Relaxed point defects in Cd4Al6O13 (R-3)

Each is one defect in a periodic cell, named by the atoms that it adds and removes. Nearby atoms may have rearranged, and its site needn't be the most stable one. Unless it was free, the lattice is the bulk crystal's, which may come from another functional.

Cd in place of one O atom (Al24Cd17O51, charge +3, atomic moments summing to 0.7 μB), loosely relaxed in r2SCAN:
92
Lattice="7.1072 -4.1033 6.3368 -7.1072 -4.1033 6.3368 0 -8.2067 -6.3368" pbc="T T T"
Cd 0 -8.212 -4.011
Al -1.792 -10.56 -2.355
Al 2.932 -8.582 -2.356
Al -1.141 -5.485 -2.355
O -0.037 -10.672 -2.007
O 2.159 -7.003 -2.01
O -2.118 -6.946 -2.008
O 2.181 -9.552 -1.091
O -2.258 -9.426 -1.088
O 0.076 -5.648 -1.091
Cd 0 -8.214 -0.917
Al 1.214 -11.043 -0.79
Al -3.065 -7.841 -0.79
Al 1.85 -5.738 -0.791
O 4.814 -11.089 0.414
O -4.894 -10.935 0.414
O 0.086 -2.599 0.414
Al -4.16 -12.528 0.766
O 0.517 -10.883 0.784
Al 5.821 -9.654 0.765
O -2.588 -7.314 0.785
O 2.073 -6.416 0.783
Al -1.662 -2.448 0.766
O -2.452 -12.269 0.901
Cd -1.556 -10.219 0.883
Cd 2.513 -8.548 0.884
O 4.742 -8.305 0.899
Cd -0.96 -5.868 0.885
O -2.286 -4.058 0.899
O 0 -8.193 1.23
O 2.209 -12.339 2.319
O -4.682 -8.056 2.332
O 2.475 -4.23 2.323
O -4.863 -13.054 2.356
Cd 4.199 -11.769 2.416
Al 1.206 -10.937 2.386
Cd -5.183 -10.065 2.415
O 6.628 -10 2.356
Al -2.965 -7.888 2.388
Al 1.762 -5.801 2.385
Cd 0.981 -2.797 2.418
O -1.767 -1.576 2.356
O 2.436 -9.692 2.793
O -2.499 -9.576 2.793
O 0.069 -5.353 2.793
Cd 0 -8.211 3.382
O -0.089 -10.744 3.569
O 2.241 -7.019 3.569
O -2.146 -6.864 3.569
Cd -1.044 -14.168 3.871
O -2.467 -12.424 3.868
Al -1.839 -10.792 3.934
Al 3.156 -8.511 3.933
O 4.885 -8.241 3.867
Cd 5.681 -6.136 3.873
Al -1.314 -5.324 3.933
Cd -4.638 -4.325 3.872
O -2.415 -3.965 3.869
O 2.064 -14.492 3.962
O -6.473 -6.843 3.964
O 4.415 -3.287 3.963
Al 1.709 -13.821 5.529
O 2.329 -12.194 5.512
O -2.117 -10.185 5.537
O 2.772 -9.057 5.536
O -4.617 -8.232 5.513
Al -5.713 -6.88 5.53
O -0.65 -5.383 5.537
O 2.286 -4.196 5.514
Al 4.006 -3.926 5.53
Cd 0.986 -10.38 5.555
O 0 -8.209 5.59
Cd -2.375 -7.977 5.553
Cd 1.389 -6.269 5.553
O -0.048 -13.835 5.846
O -4.844 -5.353 5.846
O 4.891 -5.444 5.845
Al -1.771 -10.774 7.137
Al 3.108 -8.463 7.136
Al -1.333 -5.393 7.137
O -0.026 -10.902 7.479
O 2.345 -6.888 7.478
O -2.312 -6.843 7.479
Cd 0.001 -8.21 7.822
O -2.188 -9.494 8.278
O 2.206 -9.463 8.277
O -0.015 -5.669 8.277
Al 1.26 -10.904 8.671
Al -2.962 -7.954 8.67
Al 1.706 -5.77 8.669
O 0.003 -8.202 10.009
Cd -0.002 -8.211 12.141

Cd in place of one O atom (Al24Cd17O51, charge +1, atomic moments summing to 0.6 μB), relaxed in r2SCAN:
92
Lattice="7.1072 -4.1033 6.3368 -7.1072 -4.1033 6.3368 0 -8.2067 -6.3368" pbc="T T T"
Cd 0.002 -8.21 -3.949
Al -1.8 -10.637 -2.356
Al 3.004 -8.553 -2.356
Al -1.202 -5.436 -2.356
O -0.074 -10.931 -1.996
O 2.4 -6.909 -1.998
O -2.321 -6.783 -1.998
O 2.204 -9.597 -1.168
O -2.306 -9.423 -1.168
O 0.102 -5.606 -1.169
Cd 0.001 -8.209 -1.141
Al 1.229 -11.076 -0.814
Al -3.097 -7.838 -0.814
Al 1.871 -5.71 -0.815
O 4.684 -11.027 0.419
O -4.782 -10.855 0.42
O 0.099 -2.742 0.42
Al -4.099 -12.47 0.766
O 0.578 -10.897 0.781
Cd -1.494 -10.152 0.817
Al 5.741 -9.628 0.766
Cd 2.431 -8.532 0.818
O -2.617 -7.363 0.781
O 2.043 -6.364 0.781
Cd -0.935 -5.942 0.817
Al -1.641 -2.528 0.766
O -2.38 -12.223 0.873
O 4.668 -8.263 0.873
O -2.287 -4.14 0.874
O 0.001 -8.206 1.075
O 2.283 -12.332 2.345
O -4.709 -8.123 2.348
O 2.43 -4.173 2.346
O -4.675 -13.059 2.35
Cd 4.339 -11.915 2.428
Al 1.265 -10.937 2.383
Cd -5.377 -10.111 2.428
O 6.538 -9.833 2.35
Al -2.992 -7.939 2.384
Al 1.731 -5.752 2.383
Cd 1.041 -2.602 2.429
O -1.862 -1.736 2.351
O -2.393 -9.569 2.779
O 2.378 -9.605 2.779
O 0.021 -5.451 2.779
Cd 0 -8.21 3.288
O -0.044 -10.757 3.551
O 2.229 -6.976 3.551
O -2.181 -6.895 3.551
Cd -1.009 -14.225 3.905
O -2.376 -12.452 3.909
Al -1.795 -10.801 3.925
Al 3.143 -8.471 3.926
O 4.863 -8.146 3.909
Cd 5.714 -6.075 3.905
Al -1.344 -5.356 3.926
Cd -4.705 -4.327 3.906
O -2.485 -4.029 3.91
O 1.992 -14.477 3.987
O -6.424 -6.799 3.987
O 4.433 -3.351 3.986
O 2.289 -12.166 5.522
O -2.02 -10.172 5.533
O 2.712 -8.98 5.533
O -4.572 -8.211 5.522
O -0.688 -5.475 5.533
O 2.283 -4.247 5.522
Al 1.685 -13.798 5.564
Cd 0.957 -10.356 5.555
O 0.001 -8.208 5.57
Cd -2.337 -7.964 5.554
Al -5.683 -6.872 5.564
Cd 1.381 -6.306 5.554
Al 3.998 -3.955 5.564
O -0.07 -13.781 5.894
O 4.859 -5.485 5.894
O -4.79 -5.361 5.894
Al -1.781 -10.762 7.147
Al 3.102 -8.476 7.148
Al -1.32 -5.389 7.148
O -0.038 -10.872 7.518
O 2.322 -6.913 7.518
O -2.285 -6.844 7.518
Cd 0.001 -8.209 7.846
O -2.214 -9.484 8.283
O 2.212 -9.49 8.284
O 0.003 -5.652 8.283
Al 1.271 -10.931 8.685
Al -2.991 -7.949 8.684
Al 1.722 -5.748 8.685
O 0 -8.208 10.083
Cd -0.001 -8.209 12.283

Cd in place of one Al atom (Al23Cd17O52, charge -1), loosely relaxed in r2SCAN:
92
Lattice="7.1072 -4.1033 6.3368 -7.1072 -4.1033 6.3368 0 -8.2067 -6.3368" pbc="T T T"
O 0.127 -8.251 -3.872
Al -1.209 -5.301 -2.371
Al -1.819 -10.703 -2.302
Al 3.145 -8.73 -2.318
O 2.349 -7.106 -2.022
O -2.22 -6.747 -1.961
O -0.076 -10.838 -1.89
Cd 0.064 -8.223 -1.579
O 0.153 -5.664 -1.276
O -2.284 -9.367 -1.241
O 2.284 -9.656 -1.096
Al 1.91 -5.79 -0.878
Al 1.292 -11.102 -0.784
Al -3.086 -7.81 -0.838
O -5.205 -10.868 0.349
O 4.934 -11.051 0.384
O -0.011 -2.979 0.428
Cd -3.878 -12.602 0.702
Al 5.698 -9.459 0.721
Cd -0.921 -6.031 0.716
Cd -1.281 -9.956 0.764
Cd 2.313 -8.507 0.81
O 0.028 -8.146 0.76
O -2.677 -7.424 0.815
O 2.057 -6.287 0.783
Al -1.712 -2.677 0.773
O 0.783 -10.878 0.856
O 4.533 -8.163 0.863
O -2.336 -4.307 0.889
O -1.914 -11.971 1.102
O 6.419 -9.601 2.313
O -4.838 -8.315 2.327
O 2.626 -12.295 2.373
Cd 4.9 -12.041 2.429
Cd -5.713 -10.394 2.41
Al -3.123 -7.984 2.413
Al 1.707 -5.659 2.385
O 2.22 -4.019 2.395
Cd 0.849 -2.221 2.368
O -1.936 -1.971 2.37
Al 1.461 -10.986 2.451
O -4.18 -13.799 2.568
O -2.212 -9.47 2.806
O 2.331 -9.487 2.825
O -0.06 -5.681 2.779
Cd -0.025 -8.197 3.198
O 0.062 -10.809 3.554
O -2.383 -6.874 3.597
O 2.251 -6.877 3.562
Cd 5.605 -5.875 3.815
Cd -0.91 -14.275 3.879
Al -1.702 -10.812 3.882
O -6.681 -7.02 3.909
Al -1.408 -5.432 3.941
Cd -4.824 -4.328 3.903
O 2.009 -14.427 3.996
O -2.269 -12.457 4.001
Al 3.112 -8.387 3.964
O 4.818 -8.036 4.028
O 4.454 -3.373 4.011
O -2.538 -4.087 4.075
O -4.624 -8.246 5.424
Al 1.588 -13.69 5.532
O 2.294 -12.095 5.485
O -2.072 -10.141 5.471
O 2.649 -8.965 5.546
O -0.042 -8.176 5.544
Al -5.908 -7.046 5.478
O -0.621 -5.423 5.507
Cd 0.883 -10.333 5.588
Cd -2.386 -7.938 5.594
Cd 1.408 -6.35 5.594
O 2.354 -4.285 5.585
Al 4.069 -3.949 5.609
O -0.15 -13.48 5.822
O -5.253 -5.443 5.755
O 4.979 -5.451 5.981
Cd -7.042 -4.097 6.309
Al -1.947 -10.635 7.138
Al 3.051 -8.596 7.194
Al -1.099 -5.252 7.174
O -0.183 -10.779 7.524
O -2.162 -6.689 7.495
O 2.42 -6.968 7.554
Cd -0.153 -8.184 7.872
O -2.392 -9.258 8.183
O 2.165 -9.635 8.31
O 0.22 -5.589 8.274
Al 1.148 -11.074 8.662
Al -3.257 -7.501 8.699
Al 1.943 -5.694 8.679
O -0.009 -8.196 10.11

Al in place of one O atom (Al25Cd16O51, charge +1), loosely relaxed in r2SCAN:
92
Lattice="7.1072 -4.1033 6.3368 -7.1072 -4.1033 6.3368 0 -8.2067 -6.3368" pbc="T T T"
O -1.61 -9.678 -4.012
Al -0.39 -8.149 -4.01
Al -1.729 -10.558 -2.392
Al 3.043 -8.534 -2.355
Al -1.206 -5.492 -2.345
O -0.036 -10.963 -2.048
O 2.48 -6.885 -1.959
O -2.383 -6.741 -1.914
Cd 0.066 -8.208 -1.355
O 2.258 -9.619 -1.199
O -2.354 -9.431 -1.198
O 0.137 -5.552 -1.221
Al 1.246 -11.075 -0.846
Al -3.11 -7.864 -0.776
Al 1.895 -5.677 -0.818
O 4.571 -11.043 0.414
O -4.756 -10.797 0.407
O 0.163 -2.75 0.42
Al -4.075 -12.411 0.745
O 0.568 -10.856 0.737
Al 5.684 -9.694 0.719
Cd -1.499 -10.084 0.791
Cd 2.393 -8.492 0.778
O -2.626 -7.393 0.815
O 2.045 -6.315 0.784
Cd -0.933 -5.962 0.766
Al -1.561 -2.481 0.755
O -2.357 -12.18 0.864
O 4.682 -8.291 0.916
O -2.24 -4.078 0.914
O 0.024 -8.185 0.961
O -4.656 -12.944 2.341
O 6.391 -10.257 2.34
O -4.779 -8.201 2.322
O 2.133 -12.326 2.357
Al 1.188 -10.883 2.355
Cd -5.373 -10.242 2.449
Al -3.064 -7.943 2.411
Al 1.708 -5.724 2.389
O 2.377 -4.131 2.382
Cd 1.124 -2.416 2.409
Cd 4.032 -11.535 2.486
O 2.434 -9.636 2.747
O -2.397 -9.544 2.793
O -0.018 -5.556 2.777
Cd -0.067 -8.126 3.227
O -0.061 -10.642 3.547
O 2.228 -6.98 3.52
O -2.276 -6.857 3.557
O 4.911 -8.18 3.81
O -2.457 -3.927 3.79
Cd -1.008 -14.273 3.926
O -2.332 -12.45 3.911
Al -1.804 -10.775 3.94
Al 3.169 -8.446 3.899
Cd 5.754 -6.062 3.92
Al -1.392 -5.326 3.898
Cd -4.688 -4.29 3.892
O 1.926 -14.454 4.002
O -6.376 -6.766 3.988
O 4.432 -3.397 3.994
O 2.27 -12.123 5.517
O 2.748 -8.902 5.527
O -4.53 -8.191 5.509
O -0.758 -5.49 5.512
O 2.255 -4.281 5.529
Al 1.657 -13.753 5.576
Cd 0.972 -10.297 5.559
O -2.005 -10.176 5.56
O 0.004 -8.194 5.58
Cd -2.31 -7.95 5.561
Al -5.626 -6.844 5.56
Cd 1.35 -6.323 5.557
Al 3.974 -4.018 5.56
O -0.094 -13.712 5.919
O 4.806 -5.552 5.879
O -4.718 -5.337 5.879
Al -1.365 -5.396 7.138
Al -1.778 -10.777 7.17
Al 3.143 -8.438 7.157
O -0.033 -10.837 7.543
O -2.356 -6.83 7.53
O 2.332 -6.903 7.553
Cd -0.021 -8.22 7.874
O -2.239 -9.494 8.297
O 2.282 -9.512 8.274
O -0.043 -5.717 8.261
Al 1.297 -10.923 8.682
Al -3.029 -7.961 8.688
Al 1.663 -5.76 8.692
O 0.016 -8.214 10.128
Cd 0.079 -8.215 12.38

Al in place of one O atom (Al25Cd16O51, charge +3), loosely relaxed in r2SCAN:
92
Lattice="7.1072 -4.1033 6.3368 -7.1072 -4.1033 6.3368 0 -8.2067 -6.3368" pbc="T T T"
Al -0.904 -8.014 -4.787
O -1.583 -9.574 -4.078
Al -1.673 -10.449 -2.43
Al 3.002 -8.57 -2.347
Al -1.132 -5.527 -2.345
O 0.064 -10.531 -2.074
O 2.187 -7.034 -1.937
O -2.117 -6.903 -1.847
O 2.329 -9.594 -1.076
O -2.222 -9.398 -1.14
Cd 0.066 -8.228 -1.061
O 0.12 -5.651 -1.143
Al 1.26 -11.013 -0.836
Al 1.887 -5.713 -0.792
Al -3.044 -7.872 -0.692
O -4.763 -10.83 0.353
O 0.147 -2.804 0.375
O 4.783 -11.237 0.636
Al -4.126 -12.455 0.737
O 0.47 -10.826 0.697
Al 5.752 -9.647 0.732
Al -1.565 -2.529 0.721
O 2.079 -6.291 0.823
O -2.417 -12.231 0.882
Cd -1.61 -10.158 0.883
Cd 2.428 -8.446 0.865
O 4.698 -8.314 0.935
O -2.593 -7.393 0.887
Cd -0.936 -5.92 0.86
O -2.268 -4.089 0.947
O 0.054 -8.168 1.126
O 2.101 -12.309 2.224
O -4.749 -12.914 2.349
Al 1.092 -10.89 2.311
O 6.465 -10.375 2.33
O -4.815 -8.206 2.275
Cd 1.118 -2.408 2.3
Cd -5.302 -10.274 2.413
Al 1.755 -5.69 2.429
O 2.406 -4.087 2.441
Al -3.103 -7.917 2.47
Cd 3.846 -11.412 2.78
O -2.498 -9.556 2.847
O 2.371 -9.647 2.788
O 0.026 -5.508 2.831
Cd -0.07 -8.105 3.304
O -0.11 -10.683 3.555
O 2.284 -6.949 3.561
O -2.304 -6.811 3.603
O 4.911 -8.284 3.787
Cd -4.53 -4.27 3.813
O -2.318 -3.844 3.788
Cd -1.003 -14.215 3.899
O -2.393 -12.428 3.922
Al 3.159 -8.44 3.922
Cd 5.712 -6.101 3.903
Al -1.365 -5.318 3.927
O 1.998 -14.446 3.966
Al -1.837 -10.77 3.973
O -6.453 -6.838 3.961
O 4.49 -3.374 4.071
O 2.354 -12.127 5.437
O -4.547 -8.231 5.43
Al 1.695 -13.744 5.539
Cd 0.974 -10.339 5.533
O 2.784 -9.006 5.52
O 0.002 -8.203 5.534
Al -5.646 -6.894 5.505
Cd 1.361 -6.27 5.549
O -0.717 -5.429 5.536
O 2.265 -4.217 5.544
O -2.124 -10.177 5.581
Cd -2.343 -7.95 5.586
Al 3.991 -4.039 5.605
O -4.738 -5.367 5.819
O -0.064 -13.674 5.897
O 4.776 -5.599 5.873
Al 3.124 -8.479 7.142
Al -1.812 -10.764 7.183
Al -1.361 -5.393 7.153
O -0.052 -10.823 7.496
O 2.283 -6.947 7.517
O -2.315 -6.856 7.553
Cd -0.007 -8.205 7.772
O 2.324 -9.56 8.286
O -2.292 -9.526 8.342
O -0.045 -5.656 8.28
Al 1.261 -10.921 8.663
Al 1.664 -5.763 8.659
Al -2.991 -7.954 8.752
O 0.077 -8.223 9.921
Cd 0.256 -8.256 12.04

Al in place of one O atom (Al25Cd16O51, charge +5), relaxed in r2SCAN:
92
Lattice="7.1072 -4.1033 6.3368 -7.1072 -4.1033 6.3368 0 -8.2067 -6.3368" pbc="T T T"
O -0.187 -8.227 -4.211
Al -1.823 -10.72 -2.346
O -2.368 -6.802 -2.058
Cd 0.011 -7.928 -1.859
O 0.002 -5.639 -1.476
O 1.946 -9.321 -1.37
O -1.994 -9.327 -1.216
Al 1.153 -10.862 -0.899
Al -2.981 -7.846 -0.766
O 4.632 -11.083 0.264
O -4.607 -10.933 0.295
O -0.035 -2.606 0.376
Al -3.968 -12.542 0.695
Cd -1.574 -10.273 0.746
Al 5.649 -9.674 0.655
Cd 2.452 -8.595 0.725
O 4.59 -8.302 0.689
O 0.687 -10.53 0.759
Cd -0.715 -5.87 0.774
Al -1.788 -2.627 0.797
O -2.255 -12.311 0.926
O -2.354 -7.513 0.861
O 1.356 -6.736 0.883
Al 2.432 -5.412 0.929
O -2.229 -4.312 0.878
O 4.16 -5.515 1.538
Cd -5.877 -10.633 2.01
O 2.413 -12.269 2.126
O 6.391 -9.611 2.237
O 2.191 -4.159 2.247
O -4.519 -13.088 2.27
Cd 4.635 -12.096 2.337
Al 1.349 -10.895 2.385
Al -2.942 -8.052 2.443
Al -5.812 -7.039 2.408
O -2.094 -1.963 2.376
Cd 0.812 -2.018 2.354
O -4.701 -8.473 2.655
O -1.905 -9.485 2.794
O 2.042 -9.272 2.86
O -0.142 -5.554 3.013
Cd 0.086 -7.971 3.376
O 0.14 -11.152 3.618
Al 1.439 -5.039 3.628
O -2.393 -6.948 3.71
Al 5.691 -9.471 3.832
O 4.71 -8.031 3.811
Cd -1.04 -14.27 3.918
Al -4.104 -12.464 3.851
O -2.369 -12.463 3.927
Al -1.577 -10.896 3.897
O 2.182 -6.645 3.897
Cd -4.746 -4.336 3.936
O 4.471 -3.591 3.921
O 2.051 -14.438 3.997
O -4.818 -10.835 4.016
Al 2.993 -8.244 4.021
Cd 5.777 -6.168 3.978
O -6.292 -7.294 4.102
Al -1.535 -5.436 4.101
O -2.584 -4.061 4.206
O -0.069 -2.875 4.207
Al -5.458 -9.183 4.314
O 2.11 -4.154 5.141
O -1.901 -10.245 5.475
Al 3.901 -4.059 5.509
Al 1.742 -13.83 5.573
Cd 1.01 -10.425 5.574
O 2.715 -8.969 5.587
Cd -2.193 -8.079 5.588
O -0.644 -5.605 5.608
O 0.038 -8.372 5.726
Al -5.714 -6.892 5.718
O 2.396 -12.214 5.755
O -4.743 -8.45 5.827
O -0.031 -13.987 5.915
Cd 1.328 -6.566 5.948
O 4.682 -5.581 5.932
O -4.763 -5.459 5.915
Cd 6.937 -4.2 6.187
Al -1.833 -10.823 7.104
Al 3.162 -8.671 7.242
Al -1.253 -5.504 7.228
O -2.24 -6.96 7.546
O 2.411 -7.098 7.737
O -0.187 -10.743 7.808
Cd 0.098 -8.318 8.026
O 0.1 -5.795 8.325
O 2.322 -9.77 8.352
Al -3.123 -7.953 8.648
Al 1.857 -5.703 8.717
O 0.03 -8.513 10.273

Al in place of one O atom (Al25Cd16O51, charge +2, atomic moments summing to 0.6 μB), loosely relaxed in r2SCAN:
92
Lattice="7.1072 -4.1033 6.3368 -7.1072 -4.1033 6.3368 0 -8.2067 -6.3368" pbc="T T T"
Al -0.456 -8.119 -4.096
O -1.62 -9.628 -4.008
Al -1.733 -10.54 -2.394
Al 3.038 -8.552 -2.35
Al -1.189 -5.495 -2.345
O -0.022 -10.852 -2.057
O 2.387 -6.935 -1.958
O -2.294 -6.817 -1.943
O 2.221 -9.587 -1.165
O -2.285 -9.409 -1.17
Cd 0.068 -8.222 -1.223
O 0.123 -5.624 -1.192
Al 1.234 -11.069 -0.836
Al -3.095 -7.859 -0.77
Al 1.891 -5.696 -0.804
O 4.651 -11.072 0.428
O -4.776 -10.846 0.387
O 0.141 -2.7 0.407
Al -4.078 -12.449 0.749
O 0.535 -10.862 0.736
Al 5.722 -9.685 0.719
Cd -1.527 -10.112 0.829
Cd 2.417 -8.486 0.81
O -2.624 -7.366 0.818
O 2.061 -6.328 0.797
Cd -0.944 -5.936 0.803
Al -1.581 -2.461 0.756
O -2.365 -12.199 0.866
O 4.701 -8.301 0.919
O -2.248 -4.059 0.917
O 0.019 -8.188 1.026
O -4.654 -12.969 2.349
O 6.431 -10.28 2.345
O -4.776 -8.187 2.305
O 2.104 -12.319 2.354
Al 1.148 -10.883 2.356
Cd -5.304 -10.238 2.428
Al -3.063 -7.926 2.412
Al 1.719 -5.725 2.397
O 2.384 -4.133 2.376
Cd 1.128 -2.429 2.383
Cd 3.973 -11.463 2.476
O -2.445 -9.551 2.801
O 2.418 -9.644 2.758
O -0.005 -5.533 2.787
Cd -0.062 -8.12 3.268
O 2.237 -6.977 3.539
O -0.085 -10.636 3.56
O -2.273 -6.846 3.565
O 4.905 -8.207 3.809
O -2.433 -3.915 3.79
Cd -1.01 -14.25 3.905
O -2.345 -12.44 3.928
Al 3.162 -8.449 3.909
Cd 5.737 -6.079 3.904
Al -1.381 -5.323 3.903
Cd -4.658 -4.3 3.876
O 1.984 -14.467 3.981
Al -1.823 -10.766 3.952
O -6.411 -6.805 3.972
O 4.421 -3.351 3.987
O 2.29 -12.145 5.504
O 2.771 -8.957 5.525
O -4.558 -8.201 5.503
Al -5.651 -6.855 5.54
O -0.73 -5.455 5.511
O 2.268 -4.253 5.537
Al 3.987 -3.994 5.548
Al 1.683 -13.776 5.552
Cd 0.978 -10.313 5.559
O -2.063 -10.168 5.565
O 0.005 -8.196 5.576
Cd -2.329 -7.951 5.563
Cd 1.354 -6.303 5.559
O -0.068 -13.774 5.905
O 4.844 -5.514 5.865
O -4.761 -5.337 5.865
Al 3.138 -8.446 7.15
Al -1.351 -5.398 7.133
Al -1.789 -10.77 7.167
O -0.041 -10.855 7.518
O 2.349 -6.896 7.523
O -2.358 -6.823 7.511
Cd -0.019 -8.22 7.866
O -2.231 -9.483 8.3
O 2.257 -9.504 8.269
O -0.032 -5.739 8.255
Al 1.28 -10.927 8.669
Al -3.026 -7.946 8.683
Al 1.68 -5.766 8.679
O 0.019 -8.214 10.115
Cd 0.104 -8.223 12.316

Al in place of one O atom (Al25Cd16O51, charge +4, atomic moments summing to 0.6 μB), loosely relaxed in r2SCAN:
92
Lattice="7.1072 -4.1033 6.3368 -7.1072 -4.1033 6.3368 0 -8.2067 -6.3368" pbc="T T T"
Al -0.975 -7.973 -4.683
O -1.553 -9.557 -4.056
O -0.598 -6.285 -4.001
Al -1.679 -10.455 -2.402
Al 2.974 -8.59 -2.345
Al -1.106 -5.532 -2.328
O 0.055 -10.532 -2.047
O 2.146 -7.06 -1.913
O -2.053 -6.956 -1.854
O 2.334 -9.621 -1.064
O -2.265 -9.431 -1.113
O 0.127 -5.598 -1.11
Cd 0.079 -8.243 -1.035
Al 1.257 -11.034 -0.818
Al 1.892 -5.715 -0.772
Al -3.04 -7.881 -0.682
O -4.886 -10.904 0.357
O 0.163 -2.672 0.39
O 4.834 -11.241 0.642
Al -4.142 -12.486 0.75
O 0.451 -10.847 0.703
Al 5.776 -9.633 0.738
Al -1.557 -2.505 0.732
O 2.099 -6.314 0.832
O -2.442 -12.227 0.874
Cd -1.607 -10.161 0.896
Cd 2.435 -8.463 0.863
O 4.706 -8.316 0.924
O -2.592 -7.364 0.884
Cd -0.928 -5.92 0.869
O -2.255 -4.067 0.906
O 0.047 -8.18 1.143
O 2.099 -12.306 2.219
Al 1.069 -10.898 2.314
O -4.805 -8.186 2.26
O -4.813 -12.92 2.35
Cd -5.195 -10.253 2.447
Al 1.77 -5.71 2.433
O 2.428 -4.113 2.434
Cd 1.117 -2.475 2.352
Al -3.095 -7.899 2.465
Cd 3.799 -11.387 2.845
O -2.544 -9.565 2.835
O 2.347 -9.647 2.793
O 0.043 -5.493 2.823
Cd -0.06 -8.11 3.314
O -0.132 -10.691 3.559
O 2.302 -6.949 3.582
O -2.289 -6.809 3.604
O -2.31 -3.846 3.75
Cd -1.027 -14.175 3.85
O 4.91 -8.317 3.772
Cd -4.509 -4.28 3.79
O 2.015 -14.463 3.948
O -2.427 -12.419 3.9
Al 3.156 -8.45 3.922
O -6.46 -6.833 3.95
Cd 5.698 -6.133 3.877
Al -1.35 -5.313 3.915
Al -1.862 -10.767 3.967
O 4.471 -3.328 4.06
O 2.353 -12.147 5.44
O -4.555 -8.225 5.447
Al 1.697 -13.768 5.518
Cd 0.973 -10.342 5.529
O 2.802 -9.044 5.514
O 0.004 -8.203 5.538
Al -5.655 -6.89 5.493
O -0.708 -5.401 5.526
O -2.156 -10.17 5.571
Cd -2.347 -7.943 5.589
Cd 1.353 -6.265 5.551
O 2.285 -4.225 5.562
Al 4.004 -4.002 5.592
O -4.784 -5.339 5.802
O -0.072 -13.785 5.87
O 4.913 -5.496 5.877
Al 3.134 -8.48 7.127
Al -1.361 -5.377 7.137
Al -1.818 -10.76 7.166
O -0.058 -10.869 7.472
O 2.32 -6.932 7.494
O -2.328 -6.83 7.543
Cd -0.007 -8.202 7.767
O -2.259 -9.507 8.326
O 2.293 -9.541 8.267
O -0.033 -5.656 8.253
Al 1.25 -10.921 8.648
Al 1.677 -5.768 8.642
Al -2.976 -7.942 8.745
O 0.029 -8.209 9.915
Cd 0.274 -8.233 11.997

Al in place of one Cd atom (Al25Cd15O52, charge +1), loosely relaxed in r2SCAN:
92
Lattice="7.1072 -4.1033 6.3368 -7.1072 -4.1033 6.3368 0 -8.2067 -6.3368" pbc="T T T"
O 0.016 -8.199 -3.924
Al -1.785 -10.721 -2.362
Al 3.147 -8.544 -2.253
Al -1.266 -5.356 -2.337
O 2.335 -6.98 -1.967
O -0.009 -10.717 -1.934
O -2.234 -6.812 -1.925
Cd -0.011 -8.196 -1.608
O -2.293 -9.451 -1.238
O 0.11 -5.617 -1.207
Al 1.295 -10.976 -0.754
O 2.326 -9.427 -0.85
Al -3.099 -7.904 -0.826
Al 1.872 -5.746 -0.809
Cd 7.097 -12.299 0.003
O 4.81 -11.076 0.381
O -4.952 -10.988 0.411
O 0.055 -2.647 0.373
Cd -1.379 -10.089 0.742
Al 5.589 -9.52 0.744
O 0.339 -8.264 0.715
Cd -0.978 -6.08 0.722
O -2.318 -4.259 0.75
Al -1.693 -2.622 0.732
Al -4.044 -12.487 0.829
O -2.328 -12.164 0.823
O 0.619 -10.987 0.839
Al 2.264 -8.367 0.761
O 4.308 -8.228 0.792
O -2.561 -7.584 0.814
O 2.172 -6.489 0.805
O 6.328 -9.61 2.334
O -4.801 -8.358 2.344
O 2.258 -4.026 2.275
O -1.941 -1.962 2.332
O 2.538 -12.251 2.405
Cd 4.811 -12.067 2.406
Al 1.441 -10.893 2.366
Cd -5.784 -10.402 2.424
O 2.349 -9.293 2.42
Al -3.083 -8.09 2.412
Al 1.701 -5.669 2.355
Cd 0.94 -2.153 2.372
O -4.403 -13.119 2.451
O -0.062 -5.66 2.71
O -2.186 -9.58 2.78
Cd -0.023 -8.193 3.241
O 0.144 -10.67 3.576
O -2.301 -6.973 3.56
O 2.198 -6.854 3.567
Al 3.098 -8.353 3.837
Cd -0.933 -14.294 3.906
Al -1.622 -10.802 3.94
O 4.81 -8.053 3.949
Cd 5.765 -5.997 3.907
Al -1.41 -5.468 3.899
Cd -4.772 -4.351 3.915
O -2.496 -4.107 3.935
O 1.96 -14.448 3.994
O -2.228 -12.437 3.998
O -6.374 -6.817 3.983
O 4.377 -3.307 3.966
O 2.662 -8.988 5.411
O -1.984 -10.18 5.534
O -0.702 -5.496 5.495
O 2.297 -4.186 5.516
Al 1.629 -13.813 5.6
O 2.281 -12.188 5.592
O -4.581 -8.247 5.6
O 0.001 -8.198 5.638
Cd -2.319 -7.968 5.607
Al -5.678 -6.88 5.584
Cd 1.374 -6.264 5.591
Al 4.022 -3.953 5.554
Cd 0.912 -10.362 5.679
O -0.125 -13.74 5.95
O 4.871 -5.475 5.916
O -4.805 -5.373 5.971
Al 3.05 -8.532 7.072
Al -1.262 -5.337 7.145
Al -1.937 -10.756 7.179
O 2.352 -6.94 7.537
O -0.192 -10.969 7.589
O -2.224 -6.808 7.556
Cd -0.017 -8.163 7.936
O 2.147 -9.598 8.19
O -2.355 -9.448 8.296
O 0.102 -5.582 8.263
Al 1.229 -11.085 8.661
Al -3.121 -7.864 8.665
Al 1.849 -5.66 8.684
O 0 -8.215 10.258
